Relaxed structures: SrZr0.25Ti0.75O3/La0.5Y0.5ScO3 on SrZr0.25Ti0.75O3(001)

Each layer is strained to the substrate's lattice, and an alloy is one ordered cell. In a superlattice, the layers' middles were held while the interfaces relaxed.

Bulk La0.5Y0.5ScO3, strained in its (001) plane, started from a⁻a⁻c⁻ tilts (La0.5Y0.5ScO3), relaxed in r2SCAN:
{"group": "Pmma", "cell": {"a": 8.162, "b": 5.596, "c": 5.596}, "sites": [["La", "2e", 0.25, 0, 0.4838], ["O", "2e", 0.25, 0, 0.8943], ["O", "2f", 0.25, 0.5, 0.6338], ["O", "8l", 0.0701, 0.2553, 0.246], ["Sc", "2a", 0, 0, 0], ["Sc", "2d", 0, 0.5, 0.5], ["Y", "2f", 0.25, 0.5, 0.0331]]}

A superlattice of the two layers (5 La, 72 O, 11 Sc, 13 Sr, 10 Ti, 6 Y and 3 Zr atoms), relaxed in r2SCAN:
120
Lattice="5.596 0 0 0 5.596 0 0.0121 -0.0606 48.1124" pbc="T T T"
Sc 0.023 5.565 0.018
O 3.967 1.286 0.37
O 4.405 3.921 0.432
Y 5.497 2.522 1.937
O 0.487 0.288 2.024
O 2.164 2.915 1.972
La 2.837 5.37 1.968
O 4.503 3.886 3.451
O 3.915 1.125 3.587
Sc 5.581 0.001 4.034
Sc 2.816 2.804 4.022
O 1.673 4.468 4.447
O 1.105 1.707 4.561
La 2.736 0.254 6.048
O 3.502 2.652 6.052
Y 0.108 3.072 6.057
O 5.052 5.282 6.057
O 1.097 1.708 7.559
O 1.668 4.465 7.648
Sc 5.596 0 8.09
Sc 2.798 2.798 8.09
O 3.928 1.131 8.533
O 4.499 3.888 8.621
O 0.542 0.305 10.113
Y 5.496 2.516 10.113
O 2.098 2.946 10.113
La 2.853 5.342 10.113
O 4.499 3.888 11.604
O 3.928 1.131 11.693
Sc 5.596 0 12.135
Sc 2.798 2.798 12.135
O 1.668 4.465 12.578
O 1.097 1.708 12.666
La 2.743 0.254 14.158
O 3.498 2.65 14.158
Y 0.1 3.08 14.158
O 5.054 5.291 14.158
O 1.1 1.702 15.642
O 1.662 4.461 15.737
Sc 5.594 0.003 16.184
Sc 2.791 2.797 16.187
O 3.924 1.132 16.632
O 4.489 3.894 16.741
O 0.542 0.307 18.204
Y 5.476 2.521 18.241
O 2.091 2.94 18.209
La 2.853 5.344 18.217
O 4.468 3.89 19.75
O 3.93 1.152 19.783
Sc 0.007 0.005 20.212
Sc 2.754 2.787 20.226
O 1.057 1.716 20.736
O 1.588 4.397 20.67
Sr 2.738 0.225 22.231
Y 0.112 3.105 22.176
O 5.137 5.319 22.249
O 3.411 2.743 22.331
O 1.136 1.725 23.817
O 1.586 4.32 23.954
Zr 5.564 0.074 24.216
Ti 2.891 2.845 24.196
O 3.858 1.193 24.497
O 4.341 3.954 24.554
O 0.268 0.075 26.279
Sr 0.012 2.741 26.334
O 2.545 2.807 26.259
Sr 2.805 5.489 26.34
O 4.204 1.421 28.091
O 4.213 4.218 28.074
Ti 2.78 2.682 28.198
Ti 0.015 5.492 28.21
O 1.379 4.19 28.331
O 1.431 1.389 28.363
Sr 2.816 -0.038 30.148
O 5.448 -0.002 30.127
Sr 5.575 2.761 30.141
O 2.944 2.797 30.187
O 1.196 1.676 32.12
O 1.704 4.382 32.123
Zr 5.601 -0.023 32.196
Ti 2.803 2.775 32.196
O 3.902 1.168 32.269
O 4.409 3.874 32.272
O 2.698 2.777 34.207
O 0.121 -0.023 34.257
Sr 0.014 2.759 34.26
Sr 2.797 5.552 34.259
O 4.253 1.418 36.102
O 4.152 4.214 36.102
Ti 5.603 -0.033 36.175
O 1.457 1.317 36.248
Ti 2.805 2.765 36.175
O 1.356 4.113 36.248
Sr 2.812 -0.021 38.091
O 5.489 -0.042 38.093
O 2.911 2.753 38.144
Sr 5.595 2.772 38.09
O 1.197 1.663 40.073
Ti 2.796 2.764 40.149
O 1.701 4.366 40.074
Zr 5.602 -0.034 40.178
O 3.907 1.166 40.245
O 4.395 3.87 40.249
Sr 2.786 -0.019 42.226
O 2.644 2.748 42.184
Sr 0.012 2.777 42.229
O 0.158 5.54 42.235
O 4.212 1.357 44.03
O 4.161 4.146 44.015
Ti 2.805 2.851 44.126
Ti 5.58 0.056 44.196
O 1.396 1.33 44.292
O 1.4 4.115 44.284
Sr 2.795 0.042 46.047
Sr 5.585 2.834 46.069
O 5.345 5.487 46.076
O 3.048 2.719 46.15
O 1.211 1.646 47.885
O 1.748 4.382 47.909
Ti 2.711 2.724 48.087
